Relaxed structures: ZnO/Mg0.1875Zn0.8125O on Cd0.25Zn0.75O(0001)

Each layer is strained to the substrate's lattice, and an alloy is one quasirandom cell.

A superlattice of the two layers (Mg6O48Zn42), relaxed in r2SCAN:
96
Lattice="6.64 0 0 -3.32 5.7504 0 0 0 30.2088" pbc="T T T"
O 1.662 0.961 0.688
O 4.978 0.961 0.688
O 0 3.835 0.689
O 3.32 3.834 0.662
Zn 0 1.918 1.209
Zn 3.32 1.925 1.214
Zn -1.665 4.791 1.208
Zn 1.665 4.791 1.208
O 0 1.919 3.206
O 3.32 1.92 3.21
O -1.661 4.794 3.206
O 1.661 4.794 3.206
Zn 1.66 0.96 3.731
Zn 4.98 0.96 3.731
Zn 0 3.836 3.73
Zn 3.32 3.837 3.732
O 1.66 0.961 5.73
O 4.98 0.961 5.73
O 0 3.836 5.729
O 3.32 3.837 5.731
Zn 0 1.919 6.254
Zn 3.32 1.919 6.254
Zn -1.66 4.795 6.255
Zn 1.66 4.795 6.255
O 0 1.918 8.254
O 3.32 1.918 8.253
O -1.66 4.794 8.254
O 1.66 4.794 8.254
Zn 1.66 0.961 8.781
Zn 4.98 0.961 8.781
Zn 0 3.835 8.777
Zn 3.32 3.834 8.777
O 1.661 0.961 10.782
O 4.979 0.961 10.782
O 0 3.833 10.776
O 3.32 3.832 10.776
Zn 0 1.919 11.309
Zn 3.32 1.919 11.316
Zn -1.661 4.792 11.298
Zn 1.661 4.792 11.298
O 0 1.919 13.311
O 3.32 1.921 13.321
O -1.663 4.789 13.295
O 1.663 4.789 13.295
Zn 1.658 0.949 13.825
Zn 4.982 0.949 13.825
Zn 0 3.842 13.827
Zn 3.32 3.843 13.843
O 1.658 0.965 15.815
O 4.982 0.965 15.815
O 0 3.821 15.819
O 3.32 3.818 15.845
Mg 0 1.904 16.327
Mg 3.32 1.894 16.321
Zn -1.653 4.804 16.332
Zn 1.653 4.804 16.332
O 0 1.915 18.303
O 3.32 1.929 18.296
O -1.667 4.792 18.332
O 1.666 4.792 18.332
Zn 1.672 0.964 18.847
Zn 4.968 0.964 18.847
Zn 0 3.837 18.839
Mg 3.32 3.832 18.836
O 1.664 0.962 20.847
O 4.976 0.962 20.847
O 0 3.832 20.84
O 3.32 3.83 20.812
Zn 0 1.917 21.365
Zn 3.32 1.927 21.384
Zn -1.666 4.788 21.357
Zn 1.666 4.788 21.357
O 0 1.916 23.367
O 3.32 1.92 23.384
O -1.664 4.786 23.352
O 1.664 4.786 23.352
Zn 1.658 0.946 23.882
Zn 4.982 0.946 23.882
Zn 0 3.839 23.88
Zn 3.32 3.842 23.908
O 1.657 0.963 25.873
O 4.983 0.963 25.873
O 0 3.82 25.872
O 3.32 3.818 25.906
Mg 0 1.904 26.382
Mg 3.32 1.892 26.379
Zn -1.652 4.803 26.392
Zn 1.652 4.803 26.392
O 0 1.916 28.358
O 3.32 1.93 28.355
O -1.667 4.79 28.39
O 1.667 4.79 28.39
Zn 1.67 0.963 28.901
Zn 4.97 0.963 28.901
Zn 0 3.836 28.9
Mg 3.32 3.833 28.894

A superlattice of the two layers (Mg4O48Zn44), relaxed in r2SCAN:
96
Lattice="6.64 0 0 -3.32 5.7504 0 0 0 30.2088" pbc="T T T"
O 0 1.917 0.686
O 3.32 1.919 0.686
O -1.661 4.792 0.685
O 1.661 4.792 0.685
Zn 1.66 0.958 1.208
Zn 4.98 0.958 1.208
Zn 0 3.834 1.207
Zn 3.32 3.835 1.211
O 1.66 0.959 3.204
O 4.98 0.959 3.204
O 0 3.834 3.203
O 3.32 3.834 3.206
Zn 0 1.917 3.729
Zn 3.32 1.917 3.73
Zn -1.66 4.792 3.729
Zn 1.66 4.792 3.729
O 0 1.917 5.726
O 3.32 1.917 5.726
O -1.66 4.792 5.725
O 1.66 4.792 5.725
Zn 1.66 0.959 6.252
Zn 4.98 0.959 6.252
Zn 0 3.834 6.251
Zn 3.32 3.834 6.251
O 1.661 0.958 8.25
O 4.979 0.958 8.25
O 0 3.835 8.249
O 3.32 3.834 8.248
Zn 0 1.917 8.772
Zn 3.32 1.918 8.775
Zn -1.661 4.792 8.775
Zn 1.661 4.792 8.775
O 0 1.918 10.769
O 3.32 1.92 10.774
O -1.662 4.791 10.774
O 1.662 4.791 10.774
Zn 1.659 0.959 11.294
Zn 4.98 0.959 11.294
Zn 0 3.833 11.296
Zn 3.32 3.834 11.312
O 1.659 0.959 13.29
O 4.981 0.959 13.29
O 0 3.833 13.293
O 3.32 3.835 13.316
Zn 0 1.916 13.826
Zn 3.32 1.907 13.825
Zn -1.652 4.798 13.823
Zn 1.652 4.798 13.823
O 0 1.916 15.822
O 3.32 1.925 15.818
O -1.667 4.789 15.82
O 1.668 4.789 15.82
Zn 1.67 0.955 16.343
Zn 4.971 0.955 16.343
Zn 0 3.843 16.333
Mg 3.32 3.834 16.329
O 1.663 0.96 18.342
O 4.977 0.96 18.342
O 0 3.832 18.333
O 3.32 3.828 18.305
Zn 0 1.918 18.863
Zn 3.32 1.925 18.879
Zn -1.666 4.786 18.852
Zn 1.667 4.786 18.852
O -1.664 4.786 20.845
O 1.664 4.786 20.845
O 0 1.916 20.863
O 3.32 1.919 20.877
Zn 1.658 0.945 21.375
Zn 4.982 0.945 21.375
Zn 0 3.84 21.374
Zn 3.32 3.842 21.401
O 1.657 0.963 23.364
O 4.983 0.963 23.364
O 0 3.821 23.363
O 3.32 3.818 23.395
Mg 0 1.905 23.87
Mg 3.32 1.892 23.867
Zn -1.652 4.803 23.881
Zn 1.652 4.803 23.881
O 0 1.916 25.844
O 3.32 1.93 25.84
O -1.666 4.79 25.876
O 1.666 4.79 25.876
Zn 1.67 0.963 26.384
Zn 4.97 0.963 26.384
Zn 0 3.836 26.384
Mg 3.32 3.833 26.38
O 1.662 0.961 28.378
O 4.978 0.961 28.378
O 0 3.834 28.381
O 3.32 3.835 28.353
Zn 0 1.917 28.899
Zn 3.32 1.925 28.903
Zn -1.664 4.791 28.898
Zn 1.664 4.791 28.898
